Trigonal V3RhGaTe8 from first principles

This crystal was built from V3CoGaSe8 (R3m; itself a constructed crystal) by replacing Se by Te, then replacing Co by Rh.

PBEsol: plane-wave DFT (VASP), gave the structure
HSE06: hybrid DFT (VASP), at the PBEsol geometry
SevenNet-0: machine-learned potential, relaxed for itself
r2SCAN: meta-GGA DFT (VASP), at the PBEsol geometry

Computing times, on virtual CPUs of a shared Intel Xeon server
Method | k-points | One run
PBEsol (VASP) | 5×5×5 | not given
r2SCAN (VASP) | 5×5×5 | not given
HSE06 (VASP) | 3×3×3 | not given
SevenNet-0 | n/a | under 1 s on 1 CPU
PBEsol+DMFT (w2dynamics) | 6×6×6 | 18 min on 8 CPUs
One run is the wall time to compute the 13-atom cell from scratch, at fixed geometry with those k-points, plus any analysis of its bands, orbitals and charges, which differs between methods. DMFT's k-points and times are for primitive cells, which can have fewer atoms, and one run covers its bands and all the iterations of its loop.

The density of states is a broadened average over interpolated bands, and can be 20% or more from the value at the Fermi level itself. The spins were started parallel, and another order may lie lower. The k-mesh alone can make changes of about 3% in the density of states, so its trend here is hardly resolved.

The crystal is trigonal, R3m (No. 160, hexagonal axes), with a = 7.576 Å, c = 18.633 Å. Its sites are V 9b (0.4008, 0.2004, 0.1922); Rh 3a (0, 0, 0.9987); Ga 3a (0, 0, 0.3917); Te 3a (0, 0, 0.2537), 3a (0, 0, 0.7560), 9b (0.1469, 0.2938, 0.1057), 9b (0.0290, 0.5145, 0.2686).

At 0 K, SevenNet-0 finds no imaginary vibration at the zone centre.

Property | Method and value
Formation energy (eV/atom) | PBEsol gives −0.343, SevenNet-0 gives −0.378
Spin moment per atom (μB) | PBEsol gives 0.13, HSE06 gives 0.19, r2SCAN gives 0.36
Volume per atom (Å³) | PBEsol gives 23.75, SevenNet-0 gives 25.99
Bulk modulus (GPa) | SevenNet-0 gives 24
Density of states within 0.4 eV of E_F (states/eV per atom) | PBEsol gives 0.57, r2SCAN gives 0.41

It has no band gap in PBEsol, and the states at the Fermi level are mainly V d. Dynamical mean-field theory (PBEsol+DMFT in w2dynamics; U = 4.5 eV and J = 0.67 eV on Rh d; U = 4.9 eV and J = 0.64 eV on V d; a static U of 2 eV on Te p) describes the paramagnet at 600 K. Such results depend on U and J, and some true Mott insulators stay metals. The paramagnet is a metal whose quasiparticles are damped, so its mass enhancement is rough. It has a mass enhancement of 2.2 and unscreened d moments of up to 1.0 μB.